Relaxed structures from a DFT study of aniline adsorbed on GaN(0001), with OH on three in four of the top Ga atoms and H2O on the rest

They can include metastable forms and reference structures, such as a clean host or a free molecule. Learned potentials proposed many of the starting structures, and made any amorphous part.

A slab (C6Ga48H31N49O12), relaxed in r2SCAN+rVV10 with the first 57 atoms held:
146
Lattice="11.0056 0 0 -5.5028 9.5311 0 0 0 33" pbc="T T F"
H 1.828 0.011 5
H -0.904 1.588 5.001
H 1.827 3.166 5.001
H 7.331 3.188 5
H 4.599 4.765 5.001
H 7.33 6.343 5
H 1.828 6.365 5.001
H -0.904 7.942 5.001
H 1.827 9.52 5.001
N 7.339 0.003 6.021
N 4.586 1.588 5.954
N 10.085 1.588 6.021
N 1.836 3.18 6.021
N 7.339 3.174 6.02
N -0.917 4.766 5.954
N 4.582 4.765 6.021
N -3.667 6.357 6.02
N 1.836 6.351 6.021
N -0.921 7.942 6.021
N 4.586 7.942 5.954
N -3.667 9.528 6.02
Ga 3.708 0.068 6.604
Ga 0.917 1.588 6.64
Ga 6.341 1.589 6.604
Ga 3.708 3.109 6.604
Ga -1.795 3.245 6.604
Ga 0.839 4.766 6.604
Ga 6.42 4.765 6.64
Ga -1.795 6.286 6.604
Ga 3.708 6.422 6.604
Ga 0.917 7.942 6.64
Ga 6.342 7.943 6.604
Ga 3.708 9.463 6.603
N 3.668 0 8.56
N 9.171 0 8.56
N 0.917 1.589 8.56
N 6.42 1.589 8.56
N -1.834 3.177 8.56
N 3.668 3.177 8.56
N 0.917 4.766 8.56
N 6.42 4.766 8.56
N -1.834 6.354 8.56
N 3.668 6.354 8.56
N -4.586 7.943 8.56
N 0.917 7.943 8.56
Ga 1.834 0 9.198
Ga 7.337 0 9.198
Ga -0.917 1.589 9.198
Ga 4.586 1.589 9.198
Ga 1.834 3.177 9.198
Ga 7.337 3.177 9.198
Ga -0.917 4.766 9.198
Ga 4.586 4.766 9.198
Ga -3.668 6.354 9.198
Ga 1.834 6.354 9.198
Ga -0.917 7.943 9.198
Ga 4.586 7.943 9.198
N -0.911 1.601 11.129
N 1.836 3.174 11.144
N 7.337 3.164 11.145
N -0.916 4.775 11.139
N 4.585 4.769 11.143
N 7.338 6.34 11.131
N 1.828 6.36 11.144
N -0.911 7.941 11.146
N 4.585 7.954 11.133
N -3.666 9.526 11.128
N 7.324 0 11.155
N 4.591 1.593 11.157
Ga 9.169 0.021 11.768
Ga 0.919 1.576 11.776
Ga 6.419 1.588 11.836
Ga -1.829 3.189 11.789
Ga 3.67 3.178 11.789
Ga 0.913 4.767 11.786
Ga 6.427 4.753 11.782
Ga -1.839 6.356 11.799
Ga 3.664 6.369 11.766
Ga -4.579 7.932 11.764
Ga 0.914 7.941 11.824
Ga -1.834 9.529 11.787
N 9.182 0.038 13.697
N 0.932 1.567 13.706
N -1.821 3.199 13.718
N 6.418 4.736 13.713
N 0.922 4.761 13.731
N -1.857 6.356 13.74
N 3.676 6.389 13.713
N 6.424 7.922 13.694
N -1.843 9.53 13.717
N 6.412 1.585 13.822
N 3.666 3.198 13.762
N 0.916 7.928 13.785
Ga 1.817 3.167 14.305
Ga 4.598 4.793 14.282
Ga 4.6 7.983 14.268
Ga -0.901 1.619 14.358
Ga 4.552 1.579 14.399
Ga 7.372 3.181 14.418
Ga -0.916 4.781 14.399
Ga 1.85 6.338 14.395
Ga 7.315 6.342 14.378
Ga -0.944 7.943 14.393
Ga -3.67 9.508 14.366
Ga 1.862 9.516 14.408
O 4.14 1.562 16.212
O -0.598 1.794 16.167
O 1.788 2.862 16.226
O 7.741 3.442 16.197
O -0.688 5.061 16.199
O 4.589 5.056 16.209
O 2.196 6.061 16.189
O 6.964 6.216 16.197
O -1.112 8.156 16.209
O 4.677 8.223 16.186
O -3.944 9.346 16.19
O 2.369 9.435 16.168
H 2.556 2.248 16.418
H 0.902 2.402 16.414
H 3.7 5.514 16.408
H 5.394 5.645 16.389
H 5.54 8.725 16.38
H 3.855 8.766 16.413
H 4.134 0.629 16.486
H 7.375 5.37 16.46
H -3.314 8.693 16.532
H 9.603 2.098 16.611
H 1.448 5.606 16.604
H -0.999 7.295 16.635
H -1.35 4.548 16.679
H 7.065 3.123 16.841
H 1.699 9.226 16.83
H 5.099 2.439 17.82
N 5.998 2.659 18.236
H 5.111 0.138 18.4
C 6.117 0.283 18.776
C 6.672 1.566 18.802
H 5.981 3.494 18.803
H 0.915 7.733 19.173
C 1.354 8.723 19.218
C 7.963 1.736 19.311
H 8.402 2.728 19.321
C 2.644 8.893 19.708
C 8.687 0.643 19.762
H 3.22 8.041 20.044
H 9.692 0.792 20.141

A slab (C6Ga48H31N49O12), relaxed in r2SCAN+rVV10 with the first 57 atoms held:
146
Lattice="11.0056 0 0 -5.5028 9.5311 0 0 0 33" pbc="T T F"
H 1.828 0.011 5
H -0.904 1.588 5.001
H 1.827 3.166 5.001
H 7.331 3.188 5
H 4.599 4.765 5.001
H 7.33 6.343 5
H 1.828 6.365 5.001
H -0.904 7.942 5.001
H 1.827 9.52 5.001
N 7.339 0.003 6.021
N 4.586 1.588 5.954
N 10.085 1.588 6.021
N 1.836 3.18 6.021
N 7.339 3.174 6.02
N -0.917 4.766 5.954
N 4.582 4.765 6.021
N -3.667 6.357 6.02
N 1.836 6.351 6.021
N -0.921 7.942 6.021
N 4.586 7.942 5.954
N -3.667 9.528 6.02
Ga 3.708 0.068 6.604
Ga 0.917 1.588 6.64
Ga 6.341 1.589 6.604
Ga 3.708 3.109 6.604
Ga -1.795 3.245 6.604
Ga 0.839 4.766 6.604
Ga 6.42 4.765 6.64
Ga -1.795 6.286 6.604
Ga 3.708 6.422 6.604
Ga 0.917 7.942 6.64
Ga 6.342 7.943 6.604
Ga 3.708 9.463 6.603
N 3.668 0 8.56
N 9.171 0 8.56
N 0.917 1.589 8.56
N 6.42 1.589 8.56
N -1.834 3.177 8.56
N 3.668 3.177 8.56
N 0.917 4.766 8.56
N 6.42 4.766 8.56
N -1.834 6.354 8.56
N 3.668 6.354 8.56
N -4.586 7.943 8.56
N 0.917 7.943 8.56
Ga 1.834 0 9.198
Ga 7.337 0 9.198
Ga -0.917 1.589 9.198
Ga 4.586 1.589 9.198
Ga 1.834 3.177 9.198
Ga 7.337 3.177 9.198
Ga -0.917 4.766 9.198
Ga 4.586 4.766 9.198
Ga -3.668 6.354 9.198
Ga 1.834 6.354 9.198
Ga -0.917 7.943 9.198
Ga 4.586 7.943 9.198
N 7.333 0.002 11.143
N -0.914 1.601 11.131
N 4.588 1.588 11.147
N 1.837 3.171 11.14
N -0.913 4.771 11.136
N 4.591 4.772 11.149
N 7.338 6.336 11.144
N 1.83 6.352 11.141
N -0.91 7.949 11.134
N 4.582 7.948 11.141
N -3.672 9.523 11.133
N 7.325 3.174 11.154
Ga 9.171 0.019 11.772
Ga 0.917 1.577 11.776
Ga 6.415 1.581 11.82
Ga -1.838 3.189 11.781
Ga 3.676 3.178 11.782
Ga 0.915 4.76 11.785
Ga 6.418 4.759 11.827
Ga -1.825 6.362 11.781
Ga 3.662 6.36 11.785
Ga 0.92 7.944 11.796
Ga 6.423 7.928 11.771
Ga -1.838 9.53 11.787
N 9.186 0.04 13.708
N 0.925 1.569 13.71
N -1.837 3.204 13.709
N 3.674 3.186 13.726
N 0.92 4.745 13.74
N -1.815 6.372 13.713
N 3.658 6.381 13.736
N 0.924 7.939 13.731
N 6.418 7.912 13.712
N -1.855 9.528 13.722
N 6.406 1.565 13.789
N 6.412 4.754 13.799
Ga 1.841 3.156 14.293
Ga 4.588 7.968 14.274
Ga -0.904 1.63 14.357
Ga 4.555 1.582 14.386
Ga 7.355 3.152 14.412
Ga -0.924 4.778 14.363
Ga 4.565 4.783 14.389
Ga -3.642 6.353 14.367
Ga 1.822 6.353 14.383
Ga -0.913 7.963 14.374
Ga -3.68 9.51 14.367
Ga 1.859 9.509 14.396
O 4.211 1.616 16.21
O -0.672 1.84 16.172
O 1.899 2.833 16.219
O 7.667 3.052 16.211
O 4.264 4.837 16.209
O -0.93 5.074 16.2
O 1.889 6.202 16.218
O -3.398 6.465 16.21
O 4.654 8.243 16.205
O -0.842 8.266 16.19
O 2.241 9.311 16.198
O -3.976 9.375 16.197
H 2.749 2.288 16.386
H 3.395 5.283 16.36
H -2.555 5.989 16.376
H 3.792 8.738 16.404
H 5.48 8.817 16.364
H 4.259 0.697 16.528
H 9.467 2.085 16.542
H 1.092 2.312 16.462
H 1.103 5.712 16.506
H -3.441 8.624 16.503
H 1.593 8.714 16.596
H 7.027 2.499 16.673
H -1.105 4.244 16.662
H -0.742 7.44 16.677
H 5.152 5.252 17.288
H 6.668 5.993 17.32
N 5.937 5.565 17.994
H 4.819 3.172 18.221
H 5.577 6.291 18.607
C 5.774 3.241 18.731
C 6.484 4.432 18.713
H -2.715 5.463 19.239
H 5.807 1.182 19.318
C 6.345 2.123 19.328
C 7.743 4.529 19.289
C 7.607 2.204 19.905
C 8.302 3.408 19.889
H -1.715 3.472 20.329
H 8.054 1.327 20.356

A slab (C6Ga48H31N49O12), relaxed in r2SCAN+rVV10 with the first 57 atoms held:
146
Lattice="11.0056 0 0 -5.5028 9.5311 0 0 0 33" pbc="T T F"
H 1.828 0.011 5
H -0.904 1.588 5.001
H 1.827 3.166 5.001
H 7.331 3.188 5
H 4.599 4.765 5.001
H 7.33 6.343 5
H 1.828 6.365 5.001
H -0.904 7.942 5.001
H 1.827 9.52 5.001
N 7.339 0.003 6.021
N 4.586 1.588 5.954
N 10.085 1.588 6.021
N 1.836 3.18 6.021
N 7.339 3.174 6.02
N -0.917 4.766 5.954
N 4.582 4.765 6.021
N -3.667 6.357 6.02
N 1.836 6.351 6.021
N -0.921 7.942 6.021
N 4.586 7.942 5.954
N -3.667 9.528 6.02
Ga 3.708 0.068 6.604
Ga 0.917 1.588 6.64
Ga 6.341 1.589 6.604
Ga 3.708 3.109 6.604
Ga -1.795 3.245 6.604
Ga 0.839 4.766 6.604
Ga 6.42 4.765 6.64
Ga -1.795 6.286 6.604
Ga 3.708 6.422 6.604
Ga 0.917 7.942 6.64
Ga 6.342 7.943 6.604
Ga 3.708 9.463 6.603
N 3.668 0 8.56
N 9.171 0 8.56
N 0.917 1.589 8.56
N 6.42 1.589 8.56
N -1.834 3.177 8.56
N 3.668 3.177 8.56
N 0.917 4.766 8.56
N 6.42 4.766 8.56
N -1.834 6.354 8.56
N 3.668 6.354 8.56
N -4.586 7.943 8.56
N 0.917 7.943 8.56
Ga 1.834 0 9.198
Ga 7.337 0 9.198
Ga -0.917 1.589 9.198
Ga 4.586 1.589 9.198
Ga 1.834 3.177 9.198
Ga 7.337 3.177 9.198
Ga -0.917 4.766 9.198
Ga 4.586 4.766 9.198
Ga -3.668 6.354 9.198
Ga 1.834 6.354 9.198
Ga -0.917 7.943 9.198
Ga 4.586 7.943 9.198
N -0.914 1.603 11.134
N 1.836 3.172 11.14
N 7.337 3.164 11.146
N -0.918 4.776 11.143
N 4.584 4.77 11.141
N 7.337 6.341 11.133
N 1.829 6.359 11.14
N -0.913 7.941 11.145
N 4.585 7.956 11.137
N -3.667 9.525 11.131
N 4.59 1.591 11.152
N 1.825 9.526 11.151
Ga 9.168 0.023 11.775
Ga 0.918 1.576 11.777
Ga 6.418 1.581 11.823
Ga -1.831 3.192 11.796
Ga 3.67 3.177 11.783
Ga 0.915 4.765 11.782
Ga 6.424 4.754 11.78
Ga -1.84 6.359 11.805
Ga 3.664 6.369 11.765
Ga -4.579 7.931 11.769
Ga 0.913 7.938 11.82
Ga -1.834 9.528 11.789
N 9.181 0.044 13.712
N 0.929 1.569 13.709
N -1.83 3.206 13.736
N 3.67 3.195 13.747
N 6.413 4.736 13.713
N 0.926 4.754 13.722
N 3.674 6.39 13.711
N 6.423 7.92 13.704
N -1.842 9.53 13.72
N 6.414 1.566 13.796
N -1.86 6.362 13.75
N 0.914 7.921 13.774
Ga 1.824 3.165 14.301
Ga 4.592 4.789 14.284
Ga 4.597 7.982 14.265
Ga -0.899 1.629 14.373
Ga 4.561 1.58 14.393
Ga 7.349 3.165 14.392
Ga -0.91 4.786 14.402
Ga 1.844 6.333 14.391
Ga 7.312 6.336 14.387
Ga -0.938 7.946 14.404
Ga -3.668 9.513 14.363
Ga 1.857 9.505 14.409
O 4.244 1.657 16.211
O -0.596 1.812 16.178
O 1.884 2.874 16.22
O 7.566 3.318 16.212
O 4.513 5.047 16.202
O -0.544 5.144 16.15
O 2.186 6.114 16.195
O 6.968 6.172 16.206
O -1.035 8.224 16.218
O 4.682 8.235 16.193
O -3.905 9.347 16.192
O 2.256 9.368 16.206
H 2.697 2.305 16.413
H 3.611 5.512 16.389
H 5.298 5.62 16.428
H 5.542 8.732 16.394
H 3.864 8.763 16.432
H 1.034 2.4 16.457
H 7.319 5.298 16.465
H -3.196 8.767 16.513
H 4.318 0.756 16.567
H 9.644 2.218 16.607
H 1.422 5.673 16.607
H 6.903 2.821 16.706
H -0.879 7.389 16.686
H 1.598 8.847 16.682
H -1.129 4.788 16.831
H -3.633 7.187 18.164
H -2.541 8.337 18.697
H 7.632 4.818 18.757
N -2.915 7.413 18.842
C -2.333 5.071 18.928
C -1.959 6.422 18.989
H -1.707 3.031 19.065
C -1.391 4.068 19.112
C -0.616 6.728 19.25
H -0.311 7.768 19.306
C -0.057 4.379 19.364
C 0.317 5.716 19.435
H 0.674 3.593 19.503
H 1.35 5.979 19.632

A slab (C6Ga48H31N49O12), relaxed in r2SCAN+rVV10 with the first 57 atoms held:
146
Lattice="11.0056 0 0 -5.5028 9.5311 0 0 0 33" pbc="T T F"
H 1.828 0.011 5
H -0.904 1.588 5.001
H 1.827 3.166 5.001
H 7.331 3.188 5
H 4.599 4.765 5.001
H 7.33 6.343 5
H 1.828 6.365 5.001
H -0.904 7.942 5.001
H 1.827 9.52 5.001
N 7.339 0.003 6.021
N 4.586 1.588 5.954
N 10.085 1.588 6.021
N 1.836 3.18 6.021
N 7.339 3.174 6.02
N -0.917 4.766 5.954
N 4.582 4.765 6.021
N -3.667 6.357 6.02
N 1.836 6.351 6.021
N -0.921 7.942 6.021
N 4.586 7.942 5.954
N -3.667 9.528 6.02
Ga 3.708 0.068 6.604
Ga 0.917 1.588 6.64
Ga 6.341 1.589 6.604
Ga 3.708 3.109 6.604
Ga -1.795 3.245 6.604
Ga 0.839 4.766 6.604
Ga 6.42 4.765 6.64
Ga -1.795 6.286 6.604
Ga 3.708 6.422 6.604
Ga 0.917 7.942 6.64
Ga 6.342 7.943 6.604
Ga 3.708 9.463 6.603
N 3.668 0 8.56
N 9.171 0 8.56
N 0.917 1.589 8.56
N 6.42 1.589 8.56
N -1.834 3.177 8.56
N 3.668 3.177 8.56
N 0.917 4.766 8.56
N 6.42 4.766 8.56
N -1.834 6.354 8.56
N 3.668 6.354 8.56
N -4.586 7.943 8.56
N 0.917 7.943 8.56
Ga 1.834 0 9.198
Ga 7.337 0 9.198
Ga -0.917 1.589 9.198
Ga 4.586 1.589 9.198
Ga 1.834 3.177 9.198
Ga 7.337 3.177 9.198
Ga -0.917 4.766 9.198
Ga 4.586 4.766 9.198
Ga -3.668 6.354 9.198
Ga 1.834 6.354 9.198
Ga -0.917 7.943 9.198
Ga 4.586 7.943 9.198
N -0.912 1.598 11.13
N 1.837 3.172 11.144
N 7.336 3.162 11.146
N -0.914 4.776 11.138
N 4.583 4.769 11.142
N 7.337 6.34 11.13
N 1.827 6.359 11.143
N -0.915 7.941 11.143
N 4.583 7.956 11.136
N -3.666 9.525 11.128
N 7.324 0 11.155
N 4.595 1.593 11.159
Ga 9.166 0.021 11.775
Ga 0.919 1.575 11.776
Ga 6.421 1.585 11.843
Ga -1.828 3.19 11.784
Ga 3.672 3.177 11.79
Ga 0.914 4.765 11.786
Ga 6.425 4.752 11.78
Ga -1.84 6.355 11.799
Ga 3.663 6.369 11.765
Ga -4.579 7.931 11.763
Ga 0.909 7.94 11.816
Ga -1.834 9.529 11.787
N 3.66 0 13.716
N 9.174 0.042 13.713
N 0.931 1.563 13.706
N -1.816 3.202 13.709
N 6.413 4.736 13.709
N 0.925 4.755 13.734
N -1.861 6.353 13.739
N 3.672 6.391 13.713
N 6.423 7.92 13.693
N 6.42 1.577 13.837
N 3.671 3.196 13.763
N 0.905 7.924 13.768
Ga 1.821 3.16 14.305
Ga 4.595 4.795 14.286
Ga 4.6 7.984 14.266
Ga -0.901 1.628 14.359
Ga 4.556 1.577 14.412
Ga 7.374 3.187 14.412
Ga -0.916 4.78 14.403
Ga 1.841 6.338 14.38
Ga 7.313 6.337 14.38
Ga -0.95 7.94 14.392
Ga -3.667 9.506 14.36
Ga 1.852 9.497 14.421
O 4.135 1.576 16.216
O -0.631 1.799 16.174
O 1.833 2.867 16.223
O 7.75 3.478 16.178
O -0.653 5.077 16.193
O 4.599 5.096 16.203
O 2.132 6.211 16.201
O 6.951 6.202 16.194
O -1.136 8.168 16.202
O 4.736 8.242 16.181
O -3.958 9.34 16.186
O 2.185 9.261 16.231
H 2.627 2.27 16.413
H 0.967 2.401 16.436
H 3.754 5.579 16.436
H 5.439 5.657 16.378
H 5.64 8.728 16.351
H 3.957 8.796 16.443
H 4.158 0.653 16.523
H 7.348 5.351 16.469
H 1.802 8.417 16.52
H -3.296 8.729 16.547
H 9.636 2.292 16.563
H 1.395 5.727 16.607
H -1.023 7.318 16.649
H -1.337 4.638 16.714
H 7.209 2.947 16.825
H 6.806 0.997 17.522
N 6.55 1.861 17.995
H 5.55 1.995 18.045
H 8.973 0.97 18.532
C 7.29 2.16 19.141
C 8.586 1.652 19.281
H 5.793 3.44 20
C 6.796 3.039 20.107
C 9.366 2.022 20.367
H -0.638 1.619 20.462
C 7.584 3.4 21.189
C 8.874 2.899 21.328
H 7.186 4.082 21.931
H -1.52 3.185 22.174

A slab (C6Ga48H31N49O12), relaxed in r2SCAN+rVV10 with the first 57 atoms held:
146
Lattice="11.0056 0 0 -5.5028 9.5311 0 0 0 33" pbc="T T F"
H 1.828 0.011 5
H -0.904 1.588 5.001
H 1.827 3.166 5.001
H 7.331 3.188 5
H 4.599 4.765 5.001
H 7.33 6.343 5
H 1.828 6.365 5.001
H -0.904 7.942 5.001
H 1.827 9.52 5.001
N 7.339 0.003 6.021
N 4.586 1.588 5.954
N 10.085 1.588 6.021
N 1.836 3.18 6.021
N 7.339 3.174 6.02
N -0.917 4.766 5.954
N 4.582 4.765 6.021
N -3.667 6.357 6.02
N 1.836 6.351 6.021
N -0.921 7.942 6.021
N 4.586 7.942 5.954
N -3.667 9.528 6.02
Ga 3.708 0.068 6.604
Ga 0.917 1.588 6.64
Ga 6.341 1.589 6.604
Ga 3.708 3.109 6.604
Ga -1.795 3.245 6.604
Ga 0.839 4.766 6.604
Ga 6.42 4.765 6.64
Ga -1.795 6.286 6.604
Ga 3.708 6.422 6.604
Ga 0.917 7.942 6.64
Ga 6.342 7.943 6.604
Ga 3.708 9.463 6.603
N 3.668 0 8.56
N 9.171 0 8.56
N 0.917 1.589 8.56
N 6.42 1.589 8.56
N -1.834 3.177 8.56
N 3.668 3.177 8.56
N 0.917 4.766 8.56
N 6.42 4.766 8.56
N -1.834 6.354 8.56
N 3.668 6.354 8.56
N -4.586 7.943 8.56
N 0.917 7.943 8.56
Ga 1.834 0 9.198
Ga 7.337 0 9.198
Ga -0.917 1.589 9.198
Ga 4.586 1.589 9.198
Ga 1.834 3.177 9.198
Ga 7.337 3.177 9.198
Ga -0.917 4.766 9.198
Ga 4.586 4.766 9.198
Ga -3.668 6.354 9.198
Ga 1.834 6.354 9.198
Ga -0.917 7.943 9.198
Ga 4.586 7.943 9.198
N -0.911 1.598 11.13
N 1.838 3.173 11.144
N 7.337 3.162 11.146
N -0.913 4.776 11.138
N 4.584 4.769 11.142
N 7.338 6.34 11.13
N 1.828 6.359 11.143
N -0.915 7.941 11.143
N 4.584 7.956 11.136
N -3.665 9.525 11.128
N 7.325 0 11.155
N 4.596 1.593 11.158
Ga 9.167 0.022 11.775
Ga 0.92 1.575 11.775
Ga 6.423 1.585 11.842
Ga -1.827 3.19 11.785
Ga 3.673 3.177 11.79
Ga 0.915 4.765 11.787
Ga 6.426 4.752 11.78
Ga -1.839 6.355 11.799
Ga 3.664 6.369 11.765
Ga -4.578 7.931 11.762
Ga 0.91 7.941 11.816
Ga -1.833 9.53 11.787
N 3.662 0.001 13.716
N 9.176 0.042 13.713
N 0.933 1.564 13.705
N -1.816 3.202 13.71
N 6.414 4.736 13.708
N 0.926 4.754 13.734
N -1.859 6.353 13.739
N 3.673 6.391 13.713
N 6.425 7.92 13.692
N 6.423 1.577 13.835
N 3.673 3.196 13.762
N 0.906 7.924 13.767
Ga 1.824 3.16 14.305
Ga 4.596 4.795 14.285
Ga 4.601 7.984 14.265
Ga -0.898 1.629 14.358
Ga 4.559 1.577 14.412
Ga 7.374 3.187 14.411
Ga -0.915 4.78 14.403
Ga 1.842 6.338 14.379
Ga 7.314 6.337 14.379
Ga -0.948 7.941 14.393
Ga -3.665 9.507 14.359
Ga 1.854 9.497 14.42
O 4.151 1.584 16.218
O -0.616 1.797 16.171
O 1.846 2.866 16.222
O 7.74 3.48 16.178
O -0.652 5.075 16.193
O 4.6 5.099 16.202
O 2.132 6.215 16.201
O 6.952 6.201 16.194
O -1.136 8.166 16.203
O 4.741 8.242 16.18
O -3.952 9.339 16.186
O 2.186 9.258 16.231
H 5.647 8.727 16.349
H 2.645 2.274 16.411
H 0.983 2.396 16.437
H 3.756 5.582 16.435
H 5.441 5.66 16.375
H 3.963 8.796 16.441
H 4.177 0.664 16.532
H 7.346 5.347 16.465
H 1.811 8.41 16.515
H -3.287 8.729 16.544
H 9.658 2.286 16.575
H 1.395 5.73 16.607
H -1.021 7.314 16.648
H -1.336 4.637 16.716
H 7.21 2.946 16.827
H 6.808 0.987 17.549
N 6.605 1.856 18.039
H 5.616 2.005 18.179
H 9.031 0.886 18.397
C 7.45 2.152 19.111
C 8.735 1.603 19.154
C 7.071 3.072 20.091
H 6.077 3.506 20.06
H -0.393 1.539 20.172
C 9.621 1.975 20.155
C 9.244 2.893 21.13
C 7.963 3.433 21.09
H 7.653 4.147 21.845
H -1.07 3.18 21.911

A slab (C6Ga48H31N49O12), relaxed in r2SCAN+rVV10 with the first 57 atoms held:
146
Lattice="11.0056 0 0 -5.5028 9.5311 0 0 0 33" pbc="T T F"
H 1.828 0.011 5
H -0.904 1.588 5.001
H 1.827 3.166 5.001
H 7.331 3.188 5
H 4.599 4.765 5.001
H 7.33 6.343 5
H 1.828 6.365 5.001
H -0.904 7.942 5.001
H 1.827 9.52 5.001
N 7.339 0.003 6.021
N 4.586 1.588 5.954
N 10.085 1.588 6.021
N 1.836 3.18 6.021
N 7.339 3.174 6.02
N -0.917 4.766 5.954
N 4.582 4.765 6.021
N -3.667 6.357 6.02
N 1.836 6.351 6.021
N -0.921 7.942 6.021
N 4.586 7.942 5.954
N -3.667 9.528 6.02
Ga 3.708 0.068 6.604
Ga 0.917 1.588 6.64
Ga 6.341 1.589 6.604
Ga 3.708 3.109 6.604
Ga -1.795 3.245 6.604
Ga 0.839 4.766 6.604
Ga 6.42 4.765 6.64
Ga -1.795 6.286 6.604
Ga 3.708 6.422 6.604
Ga 0.917 7.942 6.64
Ga 6.342 7.943 6.604
Ga 3.708 9.463 6.603
N 3.668 0 8.56
N 9.171 0 8.56
N 0.917 1.589 8.56
N 6.42 1.589 8.56
N -1.834 3.177 8.56
N 3.668 3.177 8.56
N 0.917 4.766 8.56
N 6.42 4.766 8.56
N -1.834 6.354 8.56
N 3.668 6.354 8.56
N -4.586 7.943 8.56
N 0.917 7.943 8.56
Ga 1.834 0 9.198
Ga 7.337 0 9.198
Ga -0.917 1.589 9.198
Ga 4.586 1.589 9.198
Ga 1.834 3.177 9.198
Ga 7.337 3.177 9.198
Ga -0.917 4.766 9.198
Ga 4.586 4.766 9.198
Ga -3.668 6.354 9.198
Ga 1.834 6.354 9.198
Ga -0.917 7.943 9.198
Ga 4.586 7.943 9.198
N 7.333 0.002 11.14
N -0.913 1.603 11.133
N 4.584 1.587 11.143
N 1.837 3.171 11.14
N -0.913 4.771 11.139
N 7.339 6.336 11.146
N 1.831 6.351 11.14
N -0.911 7.948 11.135
N 4.583 7.951 11.14
N -3.672 9.522 11.133
N 7.327 3.177 11.152
N 4.596 4.773 11.151
Ga 9.171 0.02 11.771
Ga 0.919 1.577 11.778
Ga 6.411 1.583 11.805
Ga -1.838 3.191 11.784
Ga 3.676 3.179 11.781
Ga 0.917 4.76 11.787
Ga 6.423 4.76 11.833
Ga -1.826 6.362 11.788
Ga 3.664 6.362 11.781
Ga 0.919 7.942 11.793
Ga 6.423 7.927 11.774
Ga -1.84 9.529 11.788
N 9.181 0.044 13.711
N 0.928 1.568 13.714
N -1.841 3.205 13.72
N 3.676 3.189 13.722
N 0.925 4.745 13.742
N -1.816 6.374 13.721
N 3.661 6.386 13.727
N 0.926 7.938 13.727
N 6.414 7.91 13.712
N -1.855 9.527 13.724
N 6.398 1.569 13.76
N 6.42 4.75 13.811
Ga 1.846 3.157 14.298
Ga 4.585 7.971 14.278
Ga -0.9 1.632 14.356
Ga 4.555 1.584 14.381
Ga 7.346 3.142 14.402
Ga -0.92 4.784 14.367
Ga 4.564 4.79 14.382
Ga -3.643 6.359 14.397
Ga 1.829 6.352 14.383
Ga -0.911 7.963 14.379
Ga -3.681 9.504 14.372
Ga 1.846 9.514 14.367
O 4.212 1.613 16.206
O -0.644 1.88 16.167
O 1.93 2.835 16.219
O 7.525 2.881 16.237
O 4.301 4.855 16.196
O -0.901 5.084 16.199
O 1.945 6.264 16.212
O -3.442 6.476 16.229
O -0.813 8.286 16.189
O 4.658 8.287 16.196
O -3.989 9.347 16.199
O 2.141 9.522 16.2
H 7.317 1.948 16.436
H 2.794 2.3 16.382
H 3.481 5.359 16.406
H -2.573 6.07 16.409
H 3.853 8.809 16.443
H 5.526 8.822 16.354
H 4.241 0.691 16.518
H 1.137 2.304 16.473
H 1.161 5.804 16.546
H -3.516 8.547 16.491
H 9.513 2.11 16.572
H 1.471 8.965 16.62
H -0.855 4.243 16.67
H -0.712 7.47 16.692
H 5.34 4.757 17.194
H 6.79 3.896 17.286
H 6.753 5.506 17.728
N 6.238 4.625 17.82
H 4.882 2.478 18.444
C 5.919 4.211 19.159
C 5.19 3.038 19.322
H 6.879 5.881 20.102
C 6.316 4.967 20.251
C 4.863 2.621 20.604
H 4.295 1.709 20.74
C 5.98 4.541 21.531
C 5.256 3.369 21.709
H 6.286 5.128 22.388
H 4.997 3.04 22.708
